Relaxed point defects in CrN2 (P63/mmc)

Each is one defect in a periodic cell, named by the atoms that it adds and removes. Nearby atoms may have rearranged, and its site needn't be the most stable one. Unless it was free, the lattice is the bulk crystal's, which may come from another functional.

One interstitial Cr atom (Cr37N72, charge -2, atomic moments summing to 3.7 μB), loosely relaxed in r2SCAN:
109
Lattice="-2.714 9.4015 0 6.785 -2.3504 7.32 6.785 -2.3504 -7.32" pbc="T T T"
N 3.942 6.978 -6.627
Cr 5.404 1.58 -5.473
Cr 4.061 3.893 -5.473
Cr 6.687 -0.713 -5.403
Cr 5.438 6.145 -5.395
N 6.787 -2.349 -4.307
N 5.374 0.032 -4.291
N 8.141 0.007 -4.297
N 4.058 2.346 -4.314
N 6.776 2.343 -4.304
N 5.428 4.629 -4.283
N 2.71 4.696 -4.316
N 9.508 -2.36 -2.962
N 6.787 -2.349 -2.971
N 2.752 -0.026 -3.024
N 5.421 0.013 -2.961
N 8.145 0.005 -2.962
N 6.782 2.344 -2.966
N 4.079 2.353 -2.977
N 2.723 4.709 -2.979
N 5.426 4.672 -2.953
N 8.128 4.687 -2.979
N 1.365 7.043 -2.98
Cr 5.432 -1.569 -1.814
Cr 8.145 -1.568 -1.814
Cr 10.854 -1.562 -1.815
Cr 4.105 0.792 -1.822
Cr 6.793 0.778 -1.809
Cr 9.498 0.78 -1.814
Cr 5.432 3.126 -1.804
Cr 8.138 3.128 -1.817
Cr 2.747 3.168 -1.833
Cr 1.368 5.484 -1.817
Cr 4.073 5.491 -1.813
Cr 6.777 5.472 -1.811
Cr 0.016 7.792 -1.833
N 9.498 -2.354 -0.665
N 6.787 -2.348 -0.662
N 12.204 -2.344 -0.662
N 2.858 -0.091 -0.667
N 8.147 -0.003 -0.661
N 10.858 0.003 -0.658
N 6.789 2.348 -0.656
N 9.49 2.334 -0.657
N 1.356 2.51 -0.683
N -0.005 4.717 -0.653
N 2.728 4.714 -0.653
N 5.425 4.697 -0.655
N 8.122 4.694 -0.656
N -1.356 7.046 -0.651
N 1.37 7.032 -0.653
N 5.447 -0.002 -0.648
N 4.076 2.352 -0.644
Cr 1.36 0.777 0.123
N 9.493 -2.351 0.672
N 6.781 -2.349 0.674
N 12.178 -2.327 0.678
N 2.849 -0.075 0.692
N 5.446 -0.001 0.69
N 8.144 0.004 0.674
N 10.849 0.001 0.68
N 9.491 2.338 0.681
N 4.105 2.369 0.697
N 6.795 2.359 0.683
N 1.369 2.49 0.688
N -0.008 4.705 0.686
N 2.724 4.707 0.685
N 5.43 4.706 0.681
N 8.126 4.696 0.681
N -1.357 7.01 0.69
N 1.364 7.028 0.685
Cr 10.84 -3.131 1.83
Cr 6.793 -0.779 1.829
Cr 9.496 -0.781 1.827
Cr 5.462 1.579 1.848
Cr 8.146 1.574 1.829
Cr 4.095 3.935 1.848
Cr 6.783 3.928 1.84
Cr 2.711 6.255 1.831
Cr 5.425 6.267 1.827
Cr 4.11 -0.821 1.877
Cr 2.801 1.614 1.932
Cr 9.462 3.893 1.871
Cr 1.351 3.951 1.874
Cr -0.001 6.236 1.851
N 9.51 -2.363 2.961
N 2.726 -0.013 3.023
N 5.441 0.003 3
N 8.142 0.032 2.961
N 4.133 2.382 3.033
N 6.799 2.364 2.997
N 2.718 4.702 3.004
N 5.435 4.711 2.999
N 8.135 4.699 3.003
N 1.356 7.026 3.004
N 4.045 7.039 2.96
N 5.424 0.012 4.339
N 8.142 0.062 4.292
N 6.788 2.371 4.335
N 2.71 4.691 4.341
N 5.432 4.696 4.338
N 4.031 7.031 4.295
N 4.095 2.364 4.365
Cr 8.144 -1.551 5.22
Cr 5.384 -1.56 5.482
Cr 6.757 0.825 5.483
Cr 5.436 3.144 5.508
Cr 4.061 5.443 5.485
N 3.934 6.972 6.657

One interstitial Cr atom (Cr37N72, charge -4, atomic moments summing to 3.7 μB), loosely relaxed in r2SCAN:
109
Lattice="-2.714 9.4015 0 6.785 -2.3504 7.32 6.785 -2.3504 -7.32" pbc="T T T"
N 3.954 6.984 -6.64
Cr 5.393 1.571 -5.488
Cr 4.067 3.885 -5.486
Cr 6.667 -0.717 -5.425
Cr 5.429 6.126 -5.415
N 5.373 0.025 -4.304
N 8.145 -0.008 -4.328
N 4.054 2.342 -4.327
N 6.773 2.332 -4.322
N 5.422 4.629 -4.295
N 2.716 4.695 -4.333
N 4.072 7.05 -4.327
N 9.502 -2.359 -2.984
N 2.749 -0.018 -3.029
N 5.416 0.01 -2.974
N 8.143 0 -2.988
N 6.778 2.341 -2.982
N 4.076 2.353 -2.988
N 2.725 4.709 -2.995
N 5.424 4.669 -2.965
N 8.123 4.684 -2.994
N 1.365 7.049 -2.993
N 4.069 7.05 -2.99
Cr 5.434 -1.567 -1.826
Cr 8.142 -1.569 -1.837
Cr 10.849 -1.563 -1.835
Cr 4.107 0.795 -1.834
Cr 6.793 0.777 -1.826
Cr 9.495 0.779 -1.831
Cr 5.433 3.126 -1.818
Cr 8.137 3.124 -1.831
Cr 2.743 3.169 -1.849
Cr 1.369 5.486 -1.831
Cr 4.073 5.492 -1.828
Cr 6.777 5.474 -1.829
Cr 0.012 7.796 -1.847
N 9.495 -2.351 -0.683
N 6.787 -2.349 -0.677
N 12.198 -2.342 -0.682
N 2.858 -0.091 -0.667
N 5.447 0 -0.661
N 8.145 -0.005 -0.677
N 10.856 0.001 -0.674
N 6.791 2.348 -0.671
N 9.491 2.334 -0.67
N 4.08 2.357 -0.665
N 1.35 2.51 -0.686
N -0.004 4.715 -0.665
N 2.727 4.714 -0.666
N 5.428 4.7 -0.671
N 8.121 4.693 -0.671
N -1.357 7.043 -0.67
N 1.367 7.036 -0.665
Cr 1.366 0.779 0.071
N 6.779 -2.348 0.662
N 9.489 -2.345 0.656
N 12.176 -2.328 0.658
N 2.838 -0.079 0.694
N 5.445 0.004 0.678
N 8.142 0.005 0.659
N 10.846 -0.002 0.665
N 9.497 2.34 0.669
N 4.116 2.375 0.674
N 6.798 2.363 0.669
N 1.354 2.483 0.678
N -0.008 4.699 0.674
N 2.726 4.703 0.673
N 5.436 4.712 0.667
N 8.13 4.7 0.669
N -1.359 7.007 0.669
N 1.36 7.03 0.674
Cr 10.834 -3.121 1.814
Cr 6.788 -0.777 1.817
Cr 9.491 -0.781 1.815
Cr 5.465 1.59 1.835
Cr 8.15 1.577 1.811
Cr 4.108 3.937 1.835
Cr 6.79 3.932 1.826
Cr -0.011 6.231 1.838
Cr 2.709 6.254 1.817
Cr 5.425 6.274 1.814
Cr 4.109 -0.812 1.865
Cr 2.84 1.63 1.911
Cr 1.357 3.944 1.859
Cr 9.468 3.898 1.856
N 8.14 0.038 2.946
N 4.038 7.036 2.944
N 9.509 -2.359 2.953
N 2.717 -0.008 2.998
N 5.439 0.009 2.987
N 4.138 2.388 3.023
N 6.806 2.37 2.984
N 2.723 4.696 2.986
N 5.441 4.715 2.986
N 8.14 4.707 2.987
N 1.348 7.024 2.987
N 5.422 0.015 4.325
N 8.142 0.069 4.278
N 6.792 2.375 4.323
N 2.71 4.688 4.324
N 5.434 4.699 4.325
N 4.014 7.024 4.28
N 4.099 2.368 4.355
Cr 8.123 -1.55 5.184
Cr 5.377 -1.56 5.464
Cr 6.754 0.827 5.465
Cr 5.437 3.144 5.494
Cr 4.057 5.439 5.469
N 3.932 6.972 6.637

One interstitial Cr atom (Cr37N72, charge +3, atomic moments summing to 2.8 μB), loosely relaxed in r2SCAN:
109
Lattice="-2.714 9.4015 0 6.785 -2.3504 7.32 6.785 -2.3504 -7.32" pbc="T T T"
N 3.926 6.971 -6.639
Cr 5.423 1.575 -5.489
Cr 4.068 3.909 -5.489
Cr 6.737 -0.753 -5.434
Cr 5.427 6.211 -5.429
N 5.398 0.017 -4.313
N 8.143 0.025 -4.312
N 4.068 2.349 -4.334
N 6.78 2.364 -4.316
N 2.701 4.684 -4.325
N 5.423 4.67 -4.304
N 4.047 7.04 -4.313
N 9.502 -2.351 -2.981
N 2.723 -0.005 -3.043
N 5.43 0.007 -2.986
N 8.143 0.007 -2.982
N 4.088 2.359 -3.002
N 6.787 2.357 -2.983
N 2.718 4.701 -2.995
N 5.429 4.692 -2.977
N 8.135 4.697 -2.994
N 1.356 7.039 -2.995
N 4.066 7.05 -2.982
Cr 0.002 7.802 -1.85
Cr 5.425 -1.568 -1.831
Cr 8.141 -1.565 -1.831
Cr 10.855 -1.565 -1.828
Cr 4.095 0.798 -1.846
Cr 6.791 0.787 -1.829
Cr 9.498 0.782 -1.829
Cr 2.738 3.148 -1.849
Cr 5.433 3.133 -1.824
Cr 8.145 3.133 -1.828
Cr 1.358 5.476 -1.832
Cr 4.071 5.486 -1.829
Cr 6.782 5.482 -1.828
N 9.497 -2.351 -0.675
N 6.785 -2.35 -0.677
N 12.205 -2.346 -0.667
N 2.864 -0.089 -0.687
N 5.447 0.001 -0.67
N 8.144 -0.001 -0.675
N 10.857 0.001 -0.669
N 6.788 2.349 -0.668
N 9.491 2.333 -0.669
N 4.078 2.353 -0.665
N 1.358 2.523 -0.688
N -0.008 4.714 -0.666
N 2.725 4.711 -0.669
N 5.427 4.699 -0.67
N 8.122 4.697 -0.669
N -1.358 7.044 -0.665
N 1.365 7.033 -0.67
Cr 1.359 0.785 0.108
N 6.787 -2.35 0.655
N 9.499 -2.351 0.657
N 12.197 -2.338 0.67
N 2.86 -0.083 0.683
N 5.45 0 0.664
N 8.146 0.001 0.655
N 10.856 0.001 0.665
N 9.488 2.334 0.665
N 4.091 2.36 0.674
N 6.784 2.352 0.666
N 1.358 2.518 0.685
N -0.009 4.719 0.67
N 2.725 4.716 0.666
N 5.426 4.701 0.663
N 8.119 4.696 0.666
N -1.361 7.035 0.673
N 1.368 7.033 0.666
Cr 10.852 -3.136 1.82
Cr 6.794 -0.781 1.811
Cr 9.503 -0.783 1.812
Cr 5.436 1.569 1.83
Cr 8.139 1.565 1.817
Cr 4.077 3.921 1.831
Cr 6.774 3.916 1.825
Cr -0.005 6.266 1.835
Cr 2.719 6.264 1.818
Cr 5.428 6.262 1.811
Cr 4.117 -0.81 1.856
Cr 2.763 1.596 1.888
Cr 9.455 3.889 1.856
Cr 1.356 3.97 1.86
N 4.066 7.044 2.949
N 9.505 -2.359 2.951
N 2.737 -0.011 3.009
N 5.446 -0.001 2.99
N 8.144 0.01 2.951
N 6.786 2.349 2.986
N 4.103 2.365 3.013
N 2.723 4.713 2.995
N 5.427 4.701 2.983
N 8.122 4.695 2.993
N 1.366 7.036 2.994
N 5.419 0.012 4.321
N 8.146 0.008 4.276
N 4.077 2.355 4.341
N 6.781 2.355 4.319
N 2.715 4.697 4.327
N 5.427 4.684 4.317
N 4.061 7.047 4.274
Cr 8.14 -1.571 5.287
Cr 5.401 -1.555 5.469
Cr 6.762 0.8 5.47
Cr 5.43 3.134 5.492
Cr 4.069 5.456 5.469
N 3.921 6.966 6.63

One interstitial Cr atom (Cr37N72, charge +1, atomic moments summing to 2.8 μB), loosely relaxed in r2SCAN:
109
Lattice="-2.714 9.4015 0 6.785 -2.3504 7.32 6.785 -2.3504 -7.32" pbc="T T T"
N 3.949 7 -6.657
Cr 6.724 -0.749 -5.459
Cr 5.417 1.565 -5.489
Cr 4.065 3.891 -5.489
Cr 5.42 6.153 -5.42
N 5.397 0.014 -4.314
N 8.139 0.009 -4.324
N 4.062 2.339 -4.33
N 6.783 2.346 -4.322
N 5.423 4.641 -4.299
N 2.708 4.689 -4.332
N 4.057 7.048 -4.326
N 9.497 -2.351 -2.981
N 6.778 -2.348 -2.993
N 2.687 0.016 -3.012
N 5.42 0.005 -2.983
N 8.136 0.004 -2.989
N 6.784 2.349 -2.986
N 4.078 2.352 -2.996
N 2.721 4.712 -2.999
N 5.426 4.679 -2.971
N 8.122 4.69 -2.989
N 1.356 7.052 -2.995
Cr 2.74 3.168 -1.853
Cr 5.427 -1.569 -1.83
Cr 8.138 -1.566 -1.836
Cr 10.848 -1.561 -1.828
Cr 4.086 0.792 -1.835
Cr 6.789 0.786 -1.828
Cr 9.495 0.779 -1.831
Cr 5.431 3.127 -1.823
Cr 8.138 3.129 -1.827
Cr 1.356 5.484 -1.834
Cr 4.07 5.489 -1.833
Cr 6.776 5.48 -1.826
Cr 0.002 7.815 -1.841
N 6.786 -2.35 -0.678
N 9.492 -2.349 -0.675
N 12.197 -2.341 -0.675
N 5.452 -0.003 -0.665
N 8.143 -0.002 -0.679
N 10.853 -0.001 -0.669
N 6.786 2.349 -0.669
N 9.489 2.332 -0.671
N 4.08 2.357 -0.671
N 1.349 2.503 -0.714
N -0.008 4.715 -0.666
N 2.723 4.713 -0.671
N 5.425 4.701 -0.671
N 8.12 4.698 -0.667
N -1.361 7.044 -0.671
N 1.368 7.031 -0.666
N 2.917 -0.117 -0.618
Cr 1.434 0.74 0.108
N 6.787 -2.351 0.656
N 9.495 -2.348 0.66
N 12.186 -2.334 0.663
N 2.909 -0.112 0.728
N 5.458 -0.002 0.67
N 8.146 0.005 0.654
N 10.85 -0.006 0.666
N 9.495 2.334 0.665
N 4.106 2.372 0.669
N 6.788 2.359 0.666
N 1.343 2.479 0.669
N -0.006 4.708 0.671
N 2.728 4.709 0.665
N 5.433 4.709 0.664
N 8.125 4.702 0.67
N -1.363 7.016 0.667
N 1.37 7.025 0.67
Cr 10.848 -3.126 1.825
Cr 6.796 -0.778 1.813
Cr 9.496 -0.785 1.817
Cr 5.45 1.576 1.831
Cr 8.142 1.574 1.81
Cr 4.094 3.934 1.831
Cr 6.78 3.925 1.826
Cr 9.468 3.891 1.845
Cr 1.363 3.953 1.849
Cr -0.004 6.248 1.835
Cr 2.715 6.255 1.814
Cr 5.43 6.27 1.816
Cr 4.134 -0.822 1.883
Cr 2.814 1.631 1.901
N 8.141 0.03 2.946
N 4.049 7.04 2.942
N 9.499 -2.352 2.97
N 2.723 -0.005 3.007
N 5.451 0.004 2.995
N 4.124 2.382 3.02
N 6.793 2.361 2.982
N 2.722 4.703 2.989
N 5.435 4.712 2.986
N 8.132 4.701 2.99
N 1.362 7.024 2.998
N 5.416 0.019 4.327
N 8.14 0.06 4.272
N 4.088 2.363 4.35
N 6.78 2.37 4.317
N 2.707 4.689 4.323
N 5.428 4.699 4.322
N 4.018 7.026 4.269
Cr 8.055 -1.519 5.262
Cr 5.38 -1.558 5.464
Cr 6.757 0.823 5.464
Cr 5.431 3.142 5.493
Cr 4.053 5.446 5.466
N 3.932 6.983 6.603

One interstitial Cr atom (Cr37N72, charge +5, atomic moments summing to 1 μB), loosely relaxed in r2SCAN:
109
Lattice="-2.714 9.4015 0 6.785 -2.3504 7.32 6.785 -2.3504 -7.32" pbc="T T T"
N 3.958 6.99 -6.641
Cr 5.419 1.577 -5.473
Cr 4.064 3.916 -5.475
Cr 6.713 -0.751 -5.423
Cr 5.42 6.19 -5.423
N 5.396 0.022 -4.29
N 8.146 0.024 -4.299
N 4.067 2.352 -4.317
N 6.782 2.365 -4.299
N 2.695 4.691 -4.307
N 5.425 4.673 -4.279
N 4.048 7.029 -4.3
N 9.502 -2.352 -2.975
N 2.724 -0.008 -3.022
N 5.428 0.005 -2.969
N 8.144 0.003 -2.972
N 4.087 2.36 -2.988
N 6.789 2.358 -2.969
N 2.718 4.703 -2.98
N 5.431 4.69 -2.958
N 8.138 4.699 -2.978
N 1.359 7.036 -2.983
N 4.066 7.048 -2.973
Cr 5.428 -1.571 -1.816
Cr 8.144 -1.569 -1.817
Cr 10.849 -1.567 -1.814
Cr 4.096 0.799 -1.829
Cr 6.792 0.786 -1.812
Cr 9.499 0.779 -1.814
Cr 2.738 3.149 -1.834
Cr 5.436 3.131 -1.808
Cr 8.146 3.132 -1.813
Cr 1.358 5.476 -1.816
Cr 4.072 5.486 -1.811
Cr 6.783 5.483 -1.813
Cr 0.004 7.798 -1.838
N 9.494 -2.355 -0.656
N 12.199 -2.345 -0.653
N 2.87 -0.1 -0.677
N 5.448 -0.002 -0.653
N 8.14 -0.005 -0.659
N 10.853 -0.001 -0.651
N 9.493 2.332 -0.654
N 1.349 2.524 -0.679
N 2.726 4.712 -0.652
N 5.425 4.696 -0.651
N 8.124 4.694 -0.654
N -1.358 7.041 -0.652
N 1.366 7.03 -0.652
N 4.069 7.048 -0.657
N 6.786 2.345 -0.65
N 4.077 2.353 -0.648
N -0.01 4.716 -0.648
Cr 1.4 0.798 0.17
N 9.501 -2.352 0.673
N 6.796 -2.347 0.671
N 12.184 -2.333 0.681
N 2.874 -0.103 0.69
N 5.457 -0.001 0.676
N 8.151 0.001 0.669
N 10.854 0.004 0.679
N 9.488 2.336 0.677
N 4.098 2.366 0.687
N 6.789 2.353 0.679
N 1.343 2.527 0.693
N -0.009 4.723 0.685
N 2.726 4.72 0.68
N 5.43 4.702 0.677
N 8.123 4.695 0.678
N -1.363 7.025 0.683
N 1.375 7.032 0.68
Cr 10.85 -3.141 1.837
Cr 6.796 -0.78 1.829
Cr 9.501 -0.782 1.83
Cr 5.436 1.565 1.844
Cr 8.137 1.563 1.834
Cr 4.075 3.921 1.846
Cr 6.775 3.914 1.839
Cr 2.72 6.264 1.834
Cr 5.428 6.261 1.828
Cr 4.128 -0.813 1.873
Cr 2.772 1.598 1.9
Cr 9.46 3.888 1.862
Cr 1.357 3.975 1.875
Cr -0.005 6.27 1.85
N 9.501 -2.359 2.974
N 2.735 -0.014 3.018
N 5.445 -0.005 3.009
N 8.144 0.007 2.976
N 6.783 2.349 3.001
N 4.106 2.366 3.034
N 2.717 4.714 3.013
N 5.426 4.699 2.999
N 8.127 4.683 3.009
N 1.37 7.037 3.014
N 4.07 7.045 2.972
N 5.42 0.014 4.335
N 8.142 0.014 4.298
N 6.78 2.355 4.332
N 2.717 4.694 4.341
N 5.429 4.683 4.329
N 4.052 7.041 4.292
N 4.078 2.354 4.354
Cr 8.132 -1.572 5.32
Cr 5.402 -1.554 5.485
Cr 6.758 0.804 5.484
Cr 5.429 3.132 5.507
Cr 4.07 5.453 5.483
N 3.948 6.981 6.626

One interstitial Cr atom (Cr37N72, charge -1, atomic moments summing to 0.9 μB), loosely relaxed in r2SCAN:
109
Lattice="-2.714 9.4015 0 6.785 -2.3504 7.32 6.785 -2.3504 -7.32" pbc="T T T"
N 3.936 6.971 -6.608
Cr 5.417 1.577 -5.471
Cr 4.066 3.909 -5.472
Cr 6.742 -0.775 -5.426
Cr 5.43 6.222 -5.431
N 5.411 0.012 -4.306
N 8.141 0.014 -4.299
N 4.068 2.35 -4.316
N 6.772 2.359 -4.303
N 2.707 4.689 -4.311
N 5.422 4.68 -4.297
N 4.056 7.036 -4.296
N 9.505 -2.355 -2.962
N 2.79 -0.041 -3.023
N 5.441 0.002 -2.972
N 8.145 0.002 -2.965
N 4.085 2.358 -2.978
N 6.78 2.352 -2.965
N 2.724 4.709 -2.977
N 5.424 4.692 -2.963
N 8.124 4.689 -2.973
N 1.366 7.041 -2.977
N 4.072 7.048 -2.962
Cr 5.437 -1.57 -1.811
Cr 8.145 -1.568 -1.811
Cr 10.856 -1.566 -1.812
Cr 4.123 0.792 -1.824
Cr 6.795 0.778 -1.812
Cr 9.493 0.776 -1.812
Cr 5.43 3.132 -1.807
Cr 8.135 3.124 -1.812
Cr 2.75 3.175 -1.829
Cr 1.368 5.486 -1.814
Cr 4.073 5.491 -1.81
Cr 6.775 5.474 -1.811
Cr 0.019 7.788 -1.828
N 9.501 -2.355 -0.661
N 6.791 -2.349 -0.657
N 12.209 -2.347 -0.654
N 8.146 -0.006 -0.657
N 10.857 0.001 -0.654
N 6.782 2.346 -0.653
N 9.485 2.326 -0.653
N 5.423 4.697 -0.653
N 8.116 4.689 -0.651
N 1.371 7.035 -0.651
N 2.868 -0.088 -0.645
N 5.453 -0.004 -0.647
N 4.078 2.353 -0.649
N 1.367 2.551 -0.645
N -0.008 4.726 -0.646
N 2.728 4.72 -0.649
N -1.359 7.049 -0.65
Cr 1.347 0.803 -0.044
N 6.787 -2.351 0.678
N 9.503 -2.353 0.675
N 12.204 -2.34 0.687
N 2.846 -0.073 0.713
N 5.449 -0.004 0.69
N 8.146 0.001 0.676
N 10.855 0.002 0.683
N 9.488 2.332 0.684
N 4.09 2.356 0.692
N 6.782 2.354 0.685
N 1.363 2.505 0.717
N -0.008 4.722 0.692
N 2.725 4.713 0.688
N 5.428 4.699 0.684
N 8.123 4.689 0.686
N -1.36 7.04 0.69
N 1.367 7.036 0.687
Cr 10.86 -3.14 1.827
Cr 6.794 -0.781 1.835
Cr 9.503 -0.781 1.831
Cr 8.139 1.572 1.827
Cr 4.081 3.918 1.849
Cr 6.777 3.92 1.844
Cr 2.713 6.26 1.832
Cr 5.431 6.262 1.831
Cr 4.112 -0.813 1.884
Cr 2.762 1.586 1.891
Cr 5.437 1.569 1.851
Cr 9.462 3.884 1.88
Cr 1.356 3.971 1.885
Cr -0.006 6.269 1.852
N 9.534 -2.371 2.96
N 2.734 -0.013 3.023
N 5.445 -0.001 3.011
N 8.147 0.038 2.964
N 4.096 2.361 3.024
N 6.787 2.358 3.002
N 2.722 4.706 3.009
N 5.43 4.701 3.002
N 8.134 4.696 3.006
N 1.357 7.031 3.011
N 4.042 7.031 2.962
N 5.426 0.009 4.349
N 8.147 0.081 4.296
N 6.782 2.369 4.339
N 2.707 4.688 4.345
N 5.428 4.691 4.34
N 3.997 7.009 4.295
N 4.079 2.355 4.359
Cr 8.141 -1.574 5.116
Cr 5.376 -1.563 5.493
Cr 6.761 0.827 5.494
Cr 5.431 3.143 5.509
Cr 4.052 5.434 5.49
N 3.912 6.95 6.674

One interstitial Cr atom (Cr37N72, charge -3, atomic moments summing to 0.9 μB), loosely relaxed in r2SCAN:
109
Lattice="-2.714 9.4015 0 6.785 -2.3504 7.32 6.785 -2.3504 -7.32" pbc="T T T"
N 3.956 6.986 -6.643
Cr 5.399 1.579 -5.487
Cr 4.066 3.89 -5.486
Cr 6.689 -0.714 -5.431
Cr 5.443 6.142 -5.421
N 6.79 -2.35 -4.328
N 5.379 0.028 -4.309
N 8.144 0.009 -4.315
N 4.058 2.346 -4.326
N 6.776 2.341 -4.32
N 5.425 4.634 -4.298
N 2.717 4.697 -4.333
N 9.507 -2.361 -2.975
N 6.787 -2.348 -2.991
N 2.753 -0.02 -3.032
N 5.424 0.01 -2.978
N 8.144 0.005 -2.978
N 6.779 2.345 -2.98
N 4.078 2.354 -2.986
N 2.725 4.711 -2.995
N 5.424 4.672 -2.967
N 8.123 4.685 -2.994
N 1.366 7.048 -2.996
Cr 0.01 7.793 -1.852
Cr 5.435 -1.566 -1.829
Cr 8.144 -1.567 -1.833
Cr 10.854 -1.564 -1.83
Cr 4.114 0.794 -1.835
Cr 6.795 0.779 -1.824
Cr 9.496 0.78 -1.827
Cr 5.431 3.128 -1.814
Cr 8.138 3.126 -1.83
Cr 2.745 3.173 -1.847
Cr 1.369 5.485 -1.832
Cr 4.073 5.494 -1.83
Cr 6.777 5.473 -1.826
N 9.496 -2.352 -0.68
N 6.788 -2.347 -0.678
N 12.202 -2.343 -0.68
N 2.862 -0.091 -0.677
N 5.451 -0.001 -0.662
N 8.146 -0.004 -0.674
N 10.856 0.002 -0.673
N 6.789 2.348 -0.67
N 9.491 2.334 -0.669
N 4.071 2.351 -0.656
N 1.352 2.518 -0.692
N -0.006 4.717 -0.667
N 2.728 4.716 -0.666
N 5.425 4.7 -0.67
N 8.12 4.694 -0.669
N -1.358 7.044 -0.671
N 1.368 7.035 -0.668
Cr 1.372 0.786 0.061
N 6.782 -2.349 0.66
N 9.491 -2.345 0.657
N 12.18 -2.326 0.661
N 2.841 -0.091 0.686
N 5.45 0.002 0.677
N 8.143 0.005 0.662
N 10.847 0 0.665
N 9.497 2.341 0.67
N 4.097 2.364 0.687
N 6.794 2.361 0.669
N 1.347 2.494 0.674
N -0.01 4.706 0.673
N 2.726 4.708 0.672
N 5.432 4.708 0.668
N 8.129 4.7 0.67
N -1.358 7.01 0.67
N 1.362 7.029 0.671
Cr 10.837 -3.122 1.813
Cr 6.791 -0.78 1.818
Cr 9.494 -0.781 1.817
Cr 5.464 1.579 1.835
Cr 8.148 1.58 1.812
Cr 4.095 3.939 1.835
Cr 6.785 3.927 1.826
Cr -0.006 6.236 1.837
Cr 2.71 6.256 1.814
Cr 5.428 6.272 1.814
Cr 4.116 -0.815 1.865
Cr 2.782 1.595 1.919
Cr 9.47 3.899 1.855
Cr 1.356 3.954 1.861
N 8.142 0.037 2.947
N 4.037 7.033 2.941
N 9.512 -2.361 2.952
N 2.732 -0.018 3.01
N 5.443 0.006 2.987
N 4.124 2.379 3.013
N 6.801 2.366 2.984
N 2.721 4.701 2.988
N 5.435 4.712 2.984
N 8.14 4.706 2.985
N 1.353 7.024 2.987
N 5.423 0.013 4.325
N 8.144 0.062 4.279
N 4.09 2.363 4.346
N 6.788 2.372 4.323
N 2.708 4.689 4.326
N 5.43 4.696 4.323
N 4.006 7.018 4.277
Cr 8.114 -1.569 5.179
Cr 5.374 -1.558 5.464
Cr 6.754 0.822 5.463
Cr 5.432 3.143 5.492
Cr 4.055 5.439 5.469
N 3.93 6.974 6.634

One interstitial N atom (Cr36N73, charge +1), loosely relaxed in r2SCAN:
109
Lattice="-2.714 9.4015 0 6.785 -2.3504 7.32 6.785 -2.3504 -7.32" pbc="T T T"
N 3.725 7.031 -6.848
Cr 6.795 -0.745 -5.503
Cr 5.436 1.574 -5.497
Cr 4.07 3.924 -5.492
Cr 5.615 6.229 -5.349
N 4.098 7.018 -4.351
N 5.432 0.004 -4.332
N 8.164 0.004 -4.339
N 6.791 2.344 -4.331
N 4.077 2.354 -4.332
N 5.441 4.644 -4.311
N 2.709 4.699 -4.327
N 9.536 -2.331 -2.965
N 2.713 0.013 -2.978
N 5.441 -0.002 -2.999
N 8.151 -0.002 -3.004
N 6.784 2.346 -2.995
N 4.077 2.353 -2.996
N 2.714 4.702 -2.993
N 5.422 4.679 -2.979
N 8.098 4.694 -3.022
N 4.072 7.043 -3.01
N 1.356 7.061 -2.992
Cr 5.441 -1.57 -1.84
Cr 8.145 -1.565 -1.841
Cr 10.866 -1.532 -1.825
Cr 1.331 0.786 -1.818
Cr 4.094 0.792 -1.834
Cr 6.798 0.782 -1.84
Cr 9.5 0.785 -1.838
Cr 2.72 3.137 -1.833
Cr 5.429 3.128 -1.826
Cr 8.129 3.135 -1.841
Cr 1.361 5.491 -1.833
Cr 4.071 5.486 -1.838
Cr 6.76 5.486 -1.835
Cr 0.011 7.849 -1.819
N 6.795 -2.351 -0.679
N 9.502 -2.339 -0.671
N 12.201 -2.327 -0.684
N 5.464 0 -0.679
N 8.152 -0.002 -0.677
N 10.862 0.022 -0.667
N 6.788 2.347 -0.673
N 9.483 2.342 -0.677
N 1.364 2.375 -0.663
N 4.078 2.355 -0.671
N 0.004 4.709 -0.676
N 2.719 4.706 -0.675
N 5.42 4.701 -0.668
N 8.083 4.708 -0.684
N -1.357 7.085 -0.653
N 1.373 7.05 -0.672
N 2.818 -0.005 -0.643
N 6.802 -2.349 0.658
N 9.503 -2.339 0.666
N 12.205 -2.324 0.655
N 2.971 -0.001 0.677
N 5.492 0.006 0.656
N 8.161 -0.001 0.661
N 10.863 0.016 0.669
N 0.881 0.178 0.732
N 9.486 2.33 0.661
N 1.388 2.438 0.664
N 4.096 2.369 0.666
N 6.795 2.354 0.664
N 0.006 4.707 0.659
N 2.728 4.713 0.661
N 5.426 4.708 0.668
N 8.082 4.709 0.655
N 1.384 7.042 0.665
N -1.338 7.052 0.687
Cr 10.854 -3.123 1.83
Cr 4.175 -0.789 1.832
Cr 6.819 -0.778 1.821
Cr 9.511 -0.779 1.83
Cr 2.767 1.579 1.832
Cr 5.452 1.579 1.821
Cr 8.147 1.56 1.83
Cr 1.369 3.941 1.823
Cr 4.082 3.929 1.829
Cr 6.774 3.922 1.828
Cr 9.436 3.884 1.82
Cr 0.011 6.244 1.824
Cr 2.731 6.265 1.819
Cr 5.44 6.273 1.825
N 6.793 -2.346 2.966
N 9.5 -2.341 3.001
N 2.824 0.019 3.026
N 5.475 0.026 2.98
N 8.158 -0.007 2.995
N 4.095 2.369 2.99
N 6.792 2.357 2.991
N 2.721 4.705 2.98
N 5.43 4.712 2.994
N 8.129 4.71 2.992
N 1.36 7.034 2.967
N 6.753 -2.335 4.293
N 5.432 0.046 4.312
N 8.15 -0.009 4.332
N 4.083 2.371 4.327
N 6.79 2.362 4.327
N 2.707 4.699 4.315
N 5.428 4.717 4.333
Cr 5.315 -1.522 5.397
Cr 6.791 0.793 5.485
Cr 5.434 3.155 5.493
Cr 4.034 5.477 5.457
N 3.794 7.073 6.45
